Relaxed surfaces of Fe11Si5 (Pm-3m)

Miller indices refer to the conventional cell with roughly a = 5.5 Å. A slab's termination, or an adsorbate's site, needn't be the most stable one. Unless it was free, the lattice is the bulk crystal's, which may come from another functional.

A (110) slab with FeSi5 beyond the crystal's formula (34 Fe and 20 Si atoms, net moment 55.2 μB), relaxed in r2SCAN:
54
Lattice="5.536 0 0 0 7.8291 0 0 0 29.7982" pbc="T T F"
Si 5.426 4.09 8.84
Fe 1.303 2.056 8.94
Fe 4.201 1.977 8.956
Si 2.827 4.044 9.017
Fe 1.337 5.909 8.992
Si 0.004 7.799 9.015
Si 2.739 0.01 9.142
Fe 2.753 2.013 10.912
Fe 1.333 3.963 10.897
Fe 2.852 5.873 10.873
Si 5.49 5.904 10.899
Fe 1.329 0.011 11.009
Fe 4.186 0.053 10.991
Fe 4.187 3.904 10.952
Si 0.012 1.967 11.064
Si 2.77 0.024 12.937
Fe 1.382 1.941 12.942
Fe 4.15 1.942 12.948
Fe 0.003 3.935 12.926
Fe 1.383 5.898 12.891
Fe 4.16 5.905 12.918
Si 5.523 0.026 12.966
Si 2.771 3.897 12.959
Si 0 1.957 14.899
Fe 2.768 1.957 14.899
Fe 1.367 3.919 14.916
Fe 4.171 3.922 14.925
Si 0 5.872 14.899
Fe 2.768 5.872 14.899
Fe 1.365 7.822 14.873
Fe 4.169 7.825 14.882
Si 2.765 0.018 16.839
Si 0.013 3.889 16.832
Fe 1.386 1.972 16.85
Fe 4.154 1.974 16.857
Si 2.766 3.891 16.861
Fe 1.376 5.839 16.881
Fe 4.153 5.846 16.908
Fe 5.533 7.809 16.872
Si 5.524 1.948 18.734
Fe 1.349 0.011 18.846
Fe 1.35 3.862 18.807
Fe 4.207 3.904 18.789
Fe 2.783 1.901 18.886
Si 0.046 5.839 18.899
Fe 2.684 5.871 18.925
Fe 4.203 7.781 18.902
Si 2.797 3.905 20.656
Fe 1.335 1.937 20.843
Si 5.532 3.945 20.784
Fe 4.199 5.834 20.806
Si 2.709 7.7 20.781
Fe 4.233 1.859 20.858
Si 0.11 7.654 20.958

A (110) slab with Si8 beyond the crystal's formula (33 Fe and 23 Si atoms, net moment 45.3 μB), relaxed in r2SCAN:
56
Lattice="5.536 0 0 0 7.8291 0 0 0 25.9284" pbc="T T F"
Si 1.434 0 6.898
Fe 3.903 0 6.981
Si 5.459 1.956 7.027
Si 2.878 2.089 7.014
Si 2.878 5.74 7.014
Si 5.459 5.873 7.027
Fe 1.385 3.915 7.057
Fe 4.219 3.915 7.113
Fe 0.058 0 8.906
Fe 1.399 2.033 8.918
Fe 1.399 5.796 8.918
Fe 4.15 1.938 9.002
Fe 4.15 5.891 9.002
Si 2.848 3.915 9.142
Si 5.488 3.915 9.106
Si 2.816 0 9.167
Fe 1.355 0 10.99
Fe 4.204 0 11.02
Si 5.535 1.944 10.989
Fe 2.738 1.973 10.986
Fe 1.357 3.915 10.985
Fe 4.18 3.915 11.015
Fe 2.738 5.857 10.986
Si 5.535 5.885 10.989
Si 0 0 12.964
Si 2.768 0 12.964
Fe 1.377 1.93 12.971
Fe 4.159 1.93 12.957
Fe 0 3.915 12.964
Si 2.768 3.915 12.964
Fe 1.377 5.9 12.971
Fe 4.159 5.9 12.957
Fe 1.332 0 14.909
Fe 4.181 0 14.939
Si 0.001 1.944 14.939
Fe 2.798 1.973 14.942
Fe 1.356 3.915 14.914
Fe 4.179 3.915 14.943
Si 0.001 5.885 14.939
Fe 2.798 5.857 14.942
Si 2.72 0 16.761
Si 0.048 3.915 16.822
Si 2.688 3.915 16.786
Fe 1.386 1.938 16.926
Fe 1.386 5.891 16.926
Fe 5.478 0 17.022
Fe 4.137 2.033 17.01
Fe 4.137 5.796 17.01
Fe 1.317 3.915 18.816
Fe 1.633 0 18.947
Si 0.077 1.956 18.902
Si 2.659 2.089 18.915
Fe 4.151 3.915 18.871
Si 2.659 5.74 18.915
Si 0.077 5.873 18.902
Si 4.102 0 19.031

A (110) slab with Fe5Si3 beyond the crystal's formula (38 Fe and 18 Si atoms, net moment 73.5 μB), relaxed in r2SCAN:
56
Lattice="5.536 0 0 0 7.8291 0 0 0 25.8836" pbc="T T F"
Si 0 3.915 6.829
Fe 1.38 1.979 6.928
Fe 4.156 1.979 6.928
Fe 1.38 5.85 6.928
Fe 4.156 5.85 6.928
Si 2.768 0 7.042
Si 2.768 3.915 7.036
Fe 0 0 7.116
Fe 1.33 3.915 8.924
Fe 4.206 3.915 8.924
Si 0 1.96 9.008
Fe 2.768 1.967 8.959
Si 0 5.869 9.008
Fe 2.768 5.862 8.959
Fe 1.36 0 9.051
Fe 4.176 0 9.051
Fe 0 3.915 10.944
Si 0 0 11.039
Si 2.768 0 11.02
Fe 1.374 1.933 10.962
Fe 4.162 1.933 10.962
Si 2.768 3.915 10.972
Fe 1.374 5.896 10.962
Fe 4.162 5.896 10.962
Fe 1.365 0 12.941
Fe 4.171 0 12.941
Si 0 1.957 12.942
Fe 2.768 1.957 12.942
Fe 1.365 3.915 12.942
Fe 4.171 3.915 12.942
Si 0 5.872 12.942
Fe 2.768 5.872 12.942
Si 0 3.915 14.845
Fe 0 0 14.939
Si 2.768 0 14.911
Fe 1.374 1.981 14.921
Fe 4.162 1.981 14.921
Si 2.768 3.915 14.864
Fe 1.374 5.848 14.921
Fe 4.162 5.848 14.921
Fe 1.36 3.915 16.833
Fe 4.176 3.915 16.833
Fe 2.768 1.947 16.924
Si 0 1.955 16.875
Si 0 5.874 16.875
Fe 2.768 5.882 16.924
Fe 1.33 0 16.96
Fe 4.206 0 16.96
Si 2.768 0 18.847
Fe 0 3.915 18.767
Si 2.768 3.915 18.841
Fe 1.38 1.935 18.955
Fe 4.156 1.935 18.955
Fe 1.38 5.894 18.955
Fe 4.156 5.894 18.955
Si 0 0 19.054

A (110) slab with FeSi7 beyond the crystal's formula (34 Fe and 22 Si atoms, net moment 54 μB), relaxed in r2SCAN:
56
Lattice="5.536 0 0 0 7.8291 0 0 0 29.7982" pbc="T T F"
Si 0.129 3.804 8.832
Fe 1.334 1.818 8.894
Fe 4.189 1.944 8.922
Si 2.643 3.744 8.948
Si 4.089 5.726 8.851
Fe 1.409 5.901 8.869
Si 5.465 7.807 9.035
Si 2.805 0.036 9.134
Fe 4.192 3.936 10.787
Fe 2.77 1.98 10.932
Fe 1.347 3.928 10.892
Fe 2.79 5.85 10.944
Si 0.008 1.952 11.042
Fe 1.325 7.806 10.96
Fe 4.194 7.823 11.006
Si 0.042 5.874 11.085
Fe 1.378 1.918 12.932
Fe 4.15 1.94 12.938
Si 2.769 3.898 12.933
Fe 5.526 3.916 12.895
Fe 1.406 5.893 12.938
Fe 4.156 5.887 12.946
Si 2.771 0.008 12.962
Si 5.526 0 12.982
Fe 4.174 0.001 14.908
Si 0 1.957 14.899
Fe 2.768 1.957 14.899
Fe 1.362 3.913 14.89
Fe 4.172 3.915 14.903
Si 0 5.872 14.899
Fe 2.768 5.872 14.899
Fe 1.364 7.828 14.895
Si 0.01 3.915 16.816
Si 2.765 3.907 16.837
Si 2.767 0.016 16.865
Fe 1.386 1.974 16.861
Fe 4.158 1.996 16.866
Fe 1.38 5.857 16.852
Fe 4.13 5.85 16.86
Fe 0.01 7.828 16.903
Si 5.494 5.87 18.713
Si 5.528 1.963 18.756
Fe 1.342 3.92 18.792
Fe 4.212 3.938 18.838
Fe 2.766 1.935 18.867
Fe 2.746 5.894 18.854
Fe 4.189 7.815 18.906
Fe 1.344 7.807 19.011
Si 2.731 3.879 20.664
Si 0.071 3.937 20.764
Si 2.893 0.171 20.851
Fe 1.347 1.97 20.876
Fe 4.202 2.096 20.904
Fe 4.127 5.842 20.929
Si 1.447 6.017 20.948
Si 5.407 0.11 20.967

A (110) slab with Fe5Si5 beyond the crystal's formula (27 Fe and 15 Si atoms, net moment 55.5 μB), relaxed in r2SCAN:
42
Lattice="5.536 0 0 0 7.8291 0 0 0 25.8836" pbc="T T F"
Si 0 1.952 7.139
Si 0 3.958 8.598
Fe 1.464 2.048 8.912
Fe 4.072 2.048 8.912
Fe 1.361 5.896 8.934
Fe 4.175 5.896 8.934
Si 2.768 0.042 9.002
Fe 0 0.11 8.969
Si 2.768 3.996 8.986
Si 0 1.955 10.944
Fe 1.297 3.946 10.865
Fe 4.239 3.946 10.865
Fe 1.358 0.022 10.966
Fe 4.178 0.022 10.966
Fe 2.768 1.993 10.966
Si 0 5.932 11.002
Fe 2.768 5.884 10.953
Si 0 0 12.942
Si 2.768 0 12.942
Fe 1.378 1.942 12.932
Fe 4.159 1.942 12.932
Fe 0 3.915 12.942
Si 2.768 3.915 12.942
Fe 1.378 5.888 12.952
Fe 4.159 5.888 12.952
Si 0 1.897 14.882
Fe 2.768 1.945 14.93
Fe 2.768 5.836 14.918
Si 0 5.874 14.94
Fe 1.358 7.808 14.918
Fe 4.178 7.808 14.918
Fe 1.297 3.883 15.019
Fe 4.239 3.883 15.019
Fe 1.361 1.933 16.949
Fe 4.175 1.933 16.949
Si 2.768 3.833 16.897
Fe 0 7.719 16.915
Si 2.768 7.788 16.882
Fe 1.464 5.781 16.972
Fe 4.072 5.781 16.972
Si 0 3.871 17.285
Si 0 5.877 18.745

A (110) slab with Fe6Si6 beyond the crystal's formula (28 Fe and 16 Si atoms, net moment 55.8 μB), relaxed in r2SCAN:
44
Lattice="5.536 0 0 0 7.8291 0 0 0 25.8836" pbc="T T F"
Si 2.768 3.915 7.103
Si 2.768 0 7.475
Si 0 2.013 8.838
Fe 2.768 1.998 8.794
Fe 1.321 3.915 8.815
Fe 4.215 3.915 8.815
Si 0 5.816 8.838
Fe 2.768 5.831 8.794
Fe 1.224 0 9.196
Fe 4.312 0 9.196
Si 2.768 3.915 10.791
Fe 1.381 1.893 10.864
Fe 4.155 1.893 10.864
Fe 0 3.915 10.871
Fe 1.381 5.936 10.864
Fe 4.155 5.936 10.864
Si 2.768 0 11.165
Si 0 0 11.258
Fe 1.38 3.915 12.806
Fe 4.156 3.915 12.806
Si 0 1.957 12.942
Fe 2.768 1.957 12.942
Si 0 5.872 12.942
Fe 2.768 5.872 12.942
Fe 1.38 0 13.078
Fe 4.156 0 13.078
Si 0 3.915 14.626
Si 2.768 3.915 14.719
Fe 0 0 15.013
Fe 1.381 2.021 15.02
Fe 4.155 2.021 15.02
Fe 1.381 5.808 15.02
Fe 4.155 5.808 15.02
Si 2.768 0 15.093
Fe 1.224 3.915 16.688
Fe 4.312 3.915 16.688
Si 0 1.901 17.046
Si 0 5.928 17.046
Fe 1.321 0 17.068
Fe 4.215 0 17.068
Fe 2.768 1.917 17.089
Fe 2.768 5.912 17.089
Si 2.768 3.915 18.408
Si 2.768 0 18.781

A (110) slab (22 Fe and 10 Si atoms, net moment 38.7 μB), relaxed in RPBE with the first 16 atoms held:
32
Lattice="5.6085 0 0 0 7.9316 0 0 0 20.112" pbc="T T F"
Fe 1.382 0 5.819
Fe 4.226 0 5.819
Si 0 1.952 5.772
Fe 2.804 2.006 5.806
Fe 2.804 5.925 5.806
Si 0 5.98 5.772
Fe 1.309 3.966 5.883
Fe 4.3 3.966 5.883
Fe 0 0 7.826
Si 2.804 0 7.826
Fe 1.386 2.006 7.826
Fe 4.223 2.006 7.826
Si 0 3.966 7.826
Si 2.804 3.966 7.826
Fe 1.386 5.925 7.826
Fe 4.223 5.925 7.826
Fe 1.378 0 9.832
Fe 4.23 0 9.832
Si 0 1.971 9.827
Fe 2.804 1.981 9.839
Fe 1.371 3.966 9.806
Fe 4.237 3.966 9.806
Si 0 5.961 9.827
Fe 2.804 5.951 9.839
Si 2.804 0 11.763
Fe 1.408 1.946 11.846
Fe 4.201 1.946 11.846
Fe 0 3.966 11.822
Si 2.804 3.966 11.796
Fe 1.408 5.986 11.846
Fe 4.201 5.986 11.846
Si 0 0 11.886

A (110) slab (22 Fe and 10 Si atoms, net moment 39.1 μB), relaxed in RPBE with the first 16 atoms held:
32
Lattice="5.6085 0 0 0 7.9316 0 0 0 20.112" pbc="T T F"
Si 0 0 5.737
Fe 1.408 1.947 5.786
Fe 4.2 1.947 5.786
Fe 0 3.966 5.81
Si 2.804 3.966 5.829
Fe 1.408 5.984 5.786
Fe 4.2 5.984 5.786
Si 2.804 0 5.851
Fe 1.386 0 7.78
Fe 4.223 0 7.78
Si 0 1.983 7.803
Fe 2.804 1.983 7.803
Fe 1.386 3.966 7.826
Fe 4.223 3.966 7.826
Si 0 5.949 7.803
Fe 2.804 5.949 7.803
Si 0 3.966 9.717
Fe 0 0 9.795
Si 2.804 0 9.776
Fe 1.395 2.015 9.828
Fe 4.213 2.015 9.828
Si 2.804 3.966 9.812
Fe 1.395 5.917 9.828
Fe 4.213 5.917 9.828
Fe 1.281 3.966 11.709
Fe 4.328 3.966 11.709
Fe 1.392 0 11.796
Fe 4.217 0 11.796
Si 0 1.935 11.878
Fe 2.804 2.015 11.851
Fe 2.804 5.917 11.851
Si 0 5.997 11.878

A (110) slab with H added as an adsorbate (22 Fe, 1 H and 10 Si atoms, net moment 39 μB), relaxed in RPBE with the first 16 atoms held:
33
Lattice="5.6085 0 0 0 7.9316 0 0 0 20.112" pbc="T T F"
Si 0 0 5.737
Fe 1.408 1.947 5.786
Fe 4.2 1.947 5.786
Fe 0 3.966 5.81
Si 2.804 3.966 5.829
Fe 1.408 5.984 5.786
Fe 4.2 5.984 5.786
Si 2.804 0 5.851
Fe 1.386 0 7.78
Fe 4.223 0 7.78
Si 0 1.983 7.803
Fe 2.804 1.983 7.803
Fe 1.386 3.966 7.826
Fe 4.223 3.966 7.826
Si 0 5.949 7.803
Fe 2.804 5.949 7.803
Si 0 3.966 9.719
Fe 0 0 9.794
Si 2.804 0 9.775
Fe 1.396 2.014 9.828
Fe 4.213 2.014 9.828
Si 2.804 3.966 9.809
Fe 1.396 5.918 9.828
Fe 4.213 5.917 9.828
Fe 1.298 3.966 11.699
Fe 4.309 3.966 11.699
Fe 1.354 0 11.794
Fe 4.254 0 11.794
Si 0 1.95 11.879
Fe 2.804 1.991 11.875
Fe 2.804 5.941 11.875
Si 0 5.981 11.879
H 2.804 0 12.78

A (110) slab with H added as an adsorbate (22 Fe, 1 H and 10 Si atoms, net moment 39 μB), relaxed in RPBE with the first 16 atoms held:
33
Lattice="5.6085 0 0 0 7.9316 0 0 0 20.112" pbc="T T F"
Si 0 0 5.737
Fe 1.408 1.947 5.786
Fe 4.2 1.947 5.786
Fe 0 3.966 5.81
Si 2.804 3.966 5.829
Fe 1.408 5.984 5.786
Fe 4.2 5.984 5.786
Si 2.804 0 5.851
Fe 1.386 0 7.78
Fe 4.223 0 7.78
Si 0 1.983 7.803
Fe 2.804 1.983 7.803
Fe 1.386 3.966 7.826
Fe 4.223 3.966 7.826
Si 0 5.949 7.803
Fe 2.804 5.949 7.803
Si 0 3.965 9.717
Fe 0 0.001 9.806
Si 2.804 0.003 9.776
Fe 1.397 2.014 9.826
Fe 4.212 2.014 9.826
Si 2.804 3.969 9.813
Fe 1.394 5.92 9.824
Fe 4.215 5.92 9.824
Fe 1.289 3.978 11.704
Fe 4.319 3.978 11.704
Fe 1.371 0.018 11.813
Fe 4.238 0.018 11.813
Si 0 1.959 11.871
Fe 2.804 2.033 11.863
Fe 2.804 5.947 11.867
Si 0 6.002 11.872
H 2.804 7.589 12.792

A (110) slab with H added as an adsorbate (22 Fe, 1 H and 10 Si atoms, net moment 38.4 μB), relaxed in RPBE with the first 16 atoms held:
33
Lattice="5.6085 0 0 0 7.9316 0 0 0 20.112" pbc="T T F"
Fe 1.382 0 5.819
Fe 4.226 0 5.819
Si 0 1.952 5.772
Fe 2.804 2.006 5.806
Fe 2.804 5.925 5.806
Si 0 5.98 5.772
Fe 1.309 3.966 5.883
Fe 4.3 3.966 5.883
Fe 0 0 7.826
Si 2.804 0 7.826
Fe 1.386 2.006 7.826
Fe 4.223 2.006 7.826
Si 0 3.966 7.826
Si 2.804 3.966 7.826
Fe 1.386 5.925 7.826
Fe 4.223 5.925 7.826
Fe 1.382 0.006 9.827
Fe 4.226 0.006 9.828
Si 0 1.982 9.828
Fe 2.804 1.994 9.83
Fe 1.371 3.972 9.804
Fe 4.238 3.972 9.804
Si 0 5.969 9.817
Fe 2.804 5.952 9.856
Si 2.803 0.032 11.755
Si 0.001 0.072 11.812
Fe 1.421 1.99 11.841
Fe 4.187 1.988 11.842
Si 2.804 4.023 11.791
Fe 5.607 3.99 11.834
Fe 1.392 6.041 11.876
Fe 4.215 6.042 11.877
H 0 5.452 12.845

A (110) slab (33 Fe and 15 Si atoms, net moment 67.7 μB), relaxed in r2SCAN with the first 24 atoms held:
48
Lattice="5.536 0 0 0 7.8291 0 0 0 23.9487" pbc="T T F"
Si 0 1.911 5.618
Si 0 5.918 5.618
Fe 2.768 1.99 5.733
Fe 2.768 5.839 5.733
Fe 1.392 0 5.771
Fe 4.144 0 5.771
Fe 1.272 3.915 5.896
Fe 4.264 3.915 5.896
Fe 1.362 1.988 7.7
Fe 4.174 1.988 7.7
Fe 1.362 5.841 7.7
Fe 4.174 5.841 7.7
Fe 0 0 7.795
Si 2.768 0 7.831
Si 2.768 3.915 7.828
Si 0 3.915 7.926
Fe 1.368 3.915 9.735
Fe 4.168 3.915 9.735
Fe 1.368 0 9.779
Fe 4.168 0 9.779
Si 0 1.957 9.757
Fe 2.768 1.957 9.757
Si 0 5.872 9.757
Fe 2.768 5.872 9.757
Si 0 0 11.703
Si 2.768 0 11.727
Fe 1.375 1.936 11.743
Fe 4.161 1.936 11.743
Si 2.768 3.915 11.732
Fe 1.375 5.893 11.743
Fe 4.161 5.893 11.743
Fe 0 3.915 11.751
Fe 1.363 0 13.689
Fe 4.173 0 13.689
Si 0 1.953 13.699
Si 0 5.876 13.699
Fe 2.768 1.968 13.75
Fe 1.323 3.915 13.785
Fe 4.213 3.915 13.785
Fe 2.768 5.861 13.75
Fe 0 0 15.618
Si 2.768 0 15.684
Si 2.768 3.915 15.669
Fe 1.379 1.984 15.783
Fe 4.157 1.984 15.783
Fe 1.379 5.845 15.783
Fe 4.157 5.845 15.783
Si 0 3.915 15.912

A (110) slab (33 Fe and 15 Si atoms, net moment 68.6 μB), relaxed in r2SCAN with the first 24 atoms held:
48
Lattice="5.536 0 0 0 7.8291 0 0 0 23.9487" pbc="T T F"
Si 0 3.915 5.574
Fe 1.38 1.985 5.697
Fe 4.156 1.985 5.697
Fe 1.38 5.844 5.697
Fe 4.156 5.844 5.697
Fe 0 0 5.842
Si 2.768 0 5.784
Si 2.768 3.915 5.814
Fe 2.768 1.968 7.73
Fe 1.322 3.915 7.696
Fe 4.214 3.915 7.696
Fe 2.768 5.861 7.73
Fe 1.364 0 7.769
Fe 4.172 0 7.769
Si 0 1.954 7.779
Si 0 5.876 7.779
Si 0 0 9.735
Si 2.768 0 9.735
Fe 1.368 1.935 9.735
Fe 4.168 1.935 9.735
Fe 0 3.915 9.735
Si 2.768 3.915 9.735
Fe 1.368 5.894 9.735
Fe 4.168 5.894 9.735
Fe 1.347 0 11.735
Fe 4.189 0 11.735
Fe 2.768 1.936 11.739
Si 0 1.978 11.71
Fe 1.386 3.915 11.699
Fe 4.15 3.915 11.699
Si 0 5.851 11.71
Fe 2.768 5.893 11.739
Si 0 3.915 13.494
Si 2.768 3.915 13.595
Fe 0 0 13.764
Si 2.768 0 13.753
Fe 1.359 2.002 13.787
Fe 4.177 2.002 13.787
Fe 1.359 5.827 13.787
Fe 4.177 5.827 13.787
Fe 1.289 3.915 15.553
Fe 4.247 3.915 15.553
Fe 1.384 0 15.81
Fe 4.152 0 15.81
Fe 2.768 1.969 15.751
Fe 2.768 5.86 15.751
Si 0 1.917 15.873
Si 0 5.912 15.873

A (110) slab with F added as an adsorbate (1 F, 66 Fe and 30 Si atoms, net moment 136.9 μB), relaxed in r2SCAN with the first 48 atoms held:
97
Lattice="5.536 7.8291 0 -5.536 7.8291 0 0 0 23.9487" pbc="T T F"
Si 0 1.911 5.618
Si 0 5.918 5.618
Si 0 9.74 5.618
Si 0 13.747 5.618
Fe -2.768 5.839 5.733
Fe 2.768 5.839 5.733
Fe -2.768 9.819 5.733
Fe 2.768 9.819 5.733
Fe -4.144 7.829 5.771
Fe -1.392 7.829 5.771
Fe 1.392 7.829 5.771
Fe 4.144 7.829 5.771
Fe -1.272 3.915 5.896
Fe 1.272 3.915 5.896
Fe -1.272 11.744 5.896
Fe 1.272 11.744 5.896
Fe -1.362 1.988 7.7
Fe 1.362 1.988 7.7
Fe -1.362 5.841 7.7
Fe 1.362 5.841 7.7
Fe -1.362 9.817 7.7
Fe 1.362 9.817 7.7
Fe -1.362 13.67 7.7
Fe 1.362 13.67 7.7
Fe 0 0 7.795
Si -2.768 3.915 7.828
Si 2.768 3.915 7.828
Si -2.768 7.829 7.831
Fe 0 7.829 7.795
Si 2.768 7.829 7.831
Si 0 3.915 7.926
Si 0 11.744 7.926
Fe -1.368 3.915 9.735
Fe 1.368 3.915 9.735
Fe -1.368 11.744 9.735
Fe 1.368 11.744 9.735
Si 0 1.957 9.757
Fe -2.768 5.872 9.757
Si 0 5.872 9.757
Fe 2.768 5.872 9.757
Fe -4.168 7.829 9.779
Fe -1.368 7.829 9.779
Fe 1.368 7.829 9.779
Fe 4.168 7.829 9.779
Fe -2.768 9.786 9.757
Si 0 9.786 9.757
Fe 2.768 9.786 9.757
Si 0 13.701 9.757
Si -2.766 3.914 11.728
Fe 0 3.91 11.715
Si 2.766 3.914 11.728
Fe -1.366 5.909 11.712
Fe 1.366 5.909 11.712
Si -2.78 7.824 11.741
Si 2.78 7.824 11.741
Si 0 7.859 11.693
Fe -4.177 9.743 11.736
Fe 4.177 9.743 11.736
Si 0 15.618 11.726
Fe -4.15 5.877 11.753
Fe 4.15 5.877 11.753
Fe -1.398 9.775 11.767
Fe 1.398 9.775 11.767
Fe 0 11.735 11.78
Si 0 5.871 13.644
Si 0 1.929 13.698
Fe -1.325 3.903 13.706
Fe 1.325 3.903 13.706
Fe -2.719 5.863 13.721
Fe 2.719 5.863 13.721
Fe -1.354 7.849 13.691
Fe 1.354 7.849 13.691
Si 0 9.792 13.693
Si 0 13.702 13.679
Fe -4.178 7.795 13.752
Fe 4.178 7.795 13.752
Fe -2.821 9.782 13.759
Fe 2.821 9.782 13.759
Fe -1.358 11.743 13.891
Fe 1.358 11.743 13.891
Fe 0 7.967 15.618
Si -2.534 3.914 15.716
Si 0 3.92 15.736
Si 2.534 3.914 15.716
Fe -1.287 5.908 15.75
Fe 1.287 5.908 15.75
Si -2.707 7.818 15.684
Si 2.707 7.818 15.684
Fe 0 15.456 15.7
Fe -1.442 9.968 15.784
Fe 1.442 9.968 15.784
Fe -1.459 13.512 15.759
Fe 1.459 13.512 15.759
Fe -1.345 1.913 15.877
Fe 1.345 1.913 15.877
Si 0 11.747 16.293
F 0 1.049 17.249

A (110) slab with F added as an adsorbate (1 F, 66 Fe and 30 Si atoms, net moment 135.9 μB), relaxed in r2SCAN with the first 48 atoms held:
97
Lattice="5.536 7.8291 0 -5.536 7.8291 0 0 0 23.9487" pbc="T T F"
Si 0 1.911 5.618
Si 0 5.918 5.618
Si 0 9.74 5.618
Si 0 13.747 5.618
Fe -2.768 5.839 5.733
Fe 2.768 5.839 5.733
Fe -2.768 9.819 5.733
Fe 2.768 9.819 5.733
Fe -4.144 7.829 5.771
Fe -1.392 7.829 5.771
Fe 1.392 7.829 5.771
Fe 4.144 7.829 5.771
Fe -1.272 3.915 5.896
Fe 1.272 3.915 5.896
Fe -1.272 11.744 5.896
Fe 1.272 11.744 5.896
Fe -1.362 1.988 7.7
Fe 1.362 1.988 7.7
Fe -1.362 5.841 7.7
Fe 1.362 5.841 7.7
Fe -1.362 9.817 7.7
Fe 1.362 9.817 7.7
Fe -1.362 13.67 7.7
Fe 1.362 13.67 7.7
Fe 0 0 7.795
Si -2.768 3.915 7.828
Si 2.768 3.915 7.828
Si -2.768 7.829 7.831
Fe 0 7.829 7.795
Si 2.768 7.829 7.831
Si 0 3.915 7.926
Si 0 11.744 7.926
Fe -1.368 3.915 9.735
Fe 1.368 3.915 9.735
Fe -1.368 11.744 9.735
Fe 1.368 11.744 9.735
Si 0 1.957 9.757
Fe -2.768 5.872 9.757
Si 0 5.872 9.757
Fe 2.768 5.872 9.757
Fe -4.168 7.829 9.779
Fe -1.368 7.829 9.779
Fe 1.368 7.829 9.779
Fe 4.168 7.829 9.779
Fe -2.768 9.786 9.757
Si 0 9.786 9.757
Fe 2.768 9.786 9.757
Si 0 13.701 9.757
Fe -1.359 1.946 11.749
Fe 1.37 1.937 11.732
Si -2.76 3.907 11.738
Fe -0.004 3.926 11.749
Fe -4.15 5.881 11.718
Fe -1.345 5.932 11.75
Fe 1.355 5.94 11.749
Fe 4.157 5.882 11.738
Si -5.529 7.819 11.715
Si -2.808 7.839 11.718
Si 2.805 7.845 11.746
Si 0.01 7.907 11.679
Si -2.761 11.747 11.733
Fe -0.006 11.737 11.749
Fe -1.395 9.777 11.761
Fe 1.395 9.767 11.753
Fe -1.377 7.814 13.628
Si 0.039 13.717 13.644
Si 0.04 1.951 13.69
Fe 1.364 3.92 13.714
Fe -2.777 5.843 13.715
Si 0.019 5.853 13.747
Fe 2.778 5.873 13.727
Fe -4.167 7.82 13.74
Fe 1.367 7.821 13.703
Fe 4.224 7.823 13.708
Si 0.012 9.768 13.703
Fe 1.322 11.724 13.744
Fe -1.33 3.901 13.846
Fe -2.792 9.794 13.759
Fe 2.794 9.778 13.768
Fe -1.307 11.745 13.882
Fe -0.117 7.811 15.598
Si 2.896 7.798 15.649
Si 2.634 3.96 15.698
Fe -4.133 5.845 15.738
Si -2.693 7.811 15.663
Si 2.647 11.677 15.679
Fe -1.305 13.53 15.721
Fe -0.01 15.582 15.701
Fe -1.347 2.07 15.838
Si 0.168 4.008 15.807
Fe -1.444 5.737 15.758
Fe 1.416 5.975 15.769
Fe 1.384 9.667 15.766
Fe -1.412 9.912 15.764
Fe -4.112 9.795 15.903
Si 0.191 11.675 16.025
F 0.03 1.185 17.243

A (110) slab with F added as an adsorbate (1 F, 66 Fe and 30 Si atoms, net moment 133.2 μB), relaxed in r2SCAN with the first 48 atoms held:
97
Lattice="5.536 7.8291 0 -5.536 7.8291 0 0 0 23.9487" pbc="T T F"
Si 0 3.915 5.574
Si 0 11.744 5.574
Fe -1.38 1.985 5.697
Fe 1.38 1.985 5.697
Fe -1.38 5.844 5.697
Fe 1.38 5.844 5.697
Fe -1.38 9.814 5.697
Fe 1.38 9.814 5.697
Fe -1.38 13.674 5.697
Fe 1.38 13.674 5.697
Fe 0 0 5.842
Si -2.768 3.915 5.814
Si 2.768 3.915 5.814
Si -2.768 7.829 5.784
Fe 0 7.829 5.842
Si 2.768 7.829 5.784
Fe -1.322 3.915 7.696
Fe 1.322 3.915 7.696
Fe -2.768 5.861 7.73
Fe 2.768 5.861 7.73
Fe -2.768 9.797 7.73
Fe 2.768 9.797 7.73
Fe -1.322 11.744 7.696
Fe 1.322 11.744 7.696
Si 0 1.954 7.779
Si 0 5.876 7.779
Fe -4.172 7.829 7.769
Fe -1.364 7.829 7.769
Fe 1.364 7.829 7.769
Fe 4.172 7.829 7.769
Si 0 9.783 7.779
Si 0 13.705 7.779
Si 0 0 9.735
Fe -1.368 1.935 9.735
Fe 1.368 1.935 9.735
Si -2.768 3.915 9.735
Fe 0 3.915 9.735
Si 2.768 3.915 9.735
Fe -4.168 5.894 9.735
Fe -1.368 5.894 9.735
Fe 1.368 5.894 9.735
Fe 4.168 5.894 9.735
Si -2.768 7.829 9.735
Si 0 7.829 9.735
Si 2.768 7.829 9.735
Fe -1.368 9.764 9.735
Fe 1.368 9.764 9.735
Fe 0 11.744 9.735
Fe -1.387 3.915 11.633
Si 0.006 1.955 11.696
Fe 1.396 3.915 11.691
Fe -2.754 5.907 11.721
Si 0.006 5.874 11.696
Fe -4.175 7.844 11.723
Fe -1.352 7.843 11.713
Fe 1.361 7.814 11.723
Fe 4.184 7.815 11.713
Si 0.011 9.797 11.733
Fe 2.782 9.752 11.721
Fe 1.382 11.744 11.656
Si 0.011 13.69 11.733
Fe 2.806 5.871 11.813
Fe -2.73 9.787 11.813
Fe -1.376 11.744 11.785
Si -0.074 3.915 13.379
Si 0.135 11.744 13.529
Si 2.759 11.744 13.487
Si 2.652 3.915 13.733
Fe -4.108 5.865 13.75
Si -2.75 7.832 13.674
Si 2.786 7.826 13.674
Fe -0.025 7.887 13.722
Fe 1.428 9.793 13.75
Fe -0.025 15.6 13.722
Fe -1.338 1.996 13.802
Fe -1.338 5.833 13.802
Fe 1.315 1.956 13.855
Fe 1.315 5.873 13.855
Fe -1.371 9.926 13.973
Fe -1.371 13.561 13.973
Fe 0.733 3.915 15.376
Fe 1.484 11.744 15.514
Fe -1.581 3.915 15.56
Fe -0.993 11.744 15.631
Fe 4.1 7.54 15.747
Fe 1.383 7.649 15.741
Fe -4.153 8.009 15.741
Fe -1.436 8.119 15.747
Fe -2.758 6.061 15.759
Fe 2.778 9.597 15.759
Si 0.317 9.715 15.896
Si 0.317 13.772 15.896
Si -0.25 1.846 15.983
Fe 2.467 5.528 15.986
Si -0.25 5.983 15.983
Fe -3.069 10.13 15.986
F -2.338 11.744 17.16
